Relaxed structures: P42/mnm MoO2(101) on P41212 TeO2(100)

4 cells of MoO2(101) on 3 of TeO2(100), with [010] along [010]; the film is strained by +1.6% and −2.8% in the plane and +0.8% along its normal. The learned potential PET-MAD placed the film on the substrate, for up to three pairs of terminations. DFT then relaxed up to 6 Å on each side of the interface, with the rest of the substrate held and the rest of the film rigid, and the same atoms of each slab alone.

The strained slab of P42/mnm MoO2(101) alone (40 Mo and 80 O atoms), relaxed in r2SCAN+rVV10:
120
Lattice="4.7759 0 0 0 22.8002 0 0 0 24" pbc="T T F"
O 2.221 0.087 6.649
O 2.126 2.936 6.649
O 2.22 5.786 6.648
O 2.13 8.636 6.649
O 2.221 11.487 6.648
O 2.127 14.336 6.648
O 2.22 17.186 6.647
O 2.13 20.037 6.649
Mo 1.086 1.498 7.216
Mo 3.262 4.348 7.217
Mo 1.087 7.199 7.215
Mo 3.263 10.049 7.215
Mo 1.086 12.898 7.216
Mo 3.262 15.748 7.217
Mo 1.087 18.599 7.216
Mo 3.263 21.45 7.216
O 4.402 2.55 7.891
O 4.72 5.401 7.891
O 4.403 8.249 7.89
O 4.721 11.101 7.891
O 4.402 13.949 7.888
O 4.721 16.798 7.889
O 4.404 19.645 7.89
O 4.72 22.499 7.894
O 1.999 1.38 8.919
O 2.348 4.23 8.918
O 1.999 7.079 8.918
O 2.349 9.93 8.918
O 1.999 12.778 8.918
O 2.348 15.629 8.917
O 2.001 18.479 8.918
O 2.348 21.331 8.919
Mo 3.371 2.602 9.716
Mo 0.976 5.451 9.718
Mo 3.371 8.302 9.716
Mo 0.977 11.151 9.719
Mo 3.371 14.002 9.715
Mo 0.976 16.851 9.718
Mo 3.371 19.703 9.716
Mo 0.977 22.552 9.719
O 4.449 1.044 10.3
O 4.675 3.894 10.301
O 4.448 6.744 10.299
O 4.675 9.594 10.301
O 4.449 12.444 10.3
O 4.675 15.294 10.3
O 4.448 18.144 10.299
O 4.676 20.994 10.3
O 2.07 0.167 11.319
O 2.277 3.018 11.316
O 2.069 5.867 11.318
O 2.278 8.718 11.316
O 2.069 11.567 11.318
O 2.278 14.418 11.315
O 2.07 17.267 11.317
O 2.277 20.118 11.315
Mo 3.368 1.475 11.923
Mo 0.98 4.32 11.927
Mo 3.368 7.175 11.923
Mo 0.98 10.02 11.927
Mo 3.368 12.875 11.923
Mo 0.98 15.72 11.927
Mo 3.368 18.575 11.923
Mo 0.98 21.42 11.927
O 4.751 2.687 12.7
O 4.368 5.54 12.704
O 4.751 8.387 12.7
O 4.368 11.24 12.704
O 4.751 14.087 12.7
O 4.368 16.94 12.704
O 4.751 19.787 12.7
O 4.368 22.64 12.704
O 2.351 1.412 13.675
O 1.994 4.261 13.676
O 2.351 7.112 13.675
O 1.994 9.961 13.676
O 2.351 12.812 13.675
O 1.994 15.661 13.676
O 2.351 18.512 13.675
O 1.994 21.361 13.676
Mo 1.043 2.628 14.48
Mo 3.305 5.481 14.479
Mo 1.043 8.328 14.48
Mo 3.305 11.181 14.479
Mo 1.043 14.028 14.48
Mo 3.305 16.881 14.479
Mo 1.043 19.728 14.48
Mo 3.305 22.581 14.479
O 4.641 1.107 15.07
O 4.48 3.957 15.066
O 4.641 6.806 15.07
O 4.48 9.657 15.066
O 4.641 12.507 15.07
O 4.48 15.357 15.066
O 4.641 18.207 15.07
O 4.48 21.057 15.066
O 2.236 0.124 16.161
O 2.106 2.977 16.157
O 2.236 5.824 16.161
O 2.106 8.677 16.157
O 2.236 11.525 16.161
O 2.106 14.377 16.157
O 2.236 17.225 16.161
O 2.106 20.077 16.157
Mo 0.82 1.493 16.669
Mo 3.53 4.345 16.667
Mo 0.82 7.193 16.669
Mo 3.53 10.045 16.667
Mo 0.82 12.893 16.669
Mo 3.53 15.745 16.667
Mo 0.82 18.593 16.669
Mo 3.53 21.445 16.667
O 4.5 2.786 17.431
O 4.62 5.636 17.432
O 4.5 8.486 17.431
O 4.62 11.336 17.432
O 4.5 14.186 17.431
O 4.62 17.036 17.432
O 4.5 19.886 17.431
O 4.62 22.736 17.432
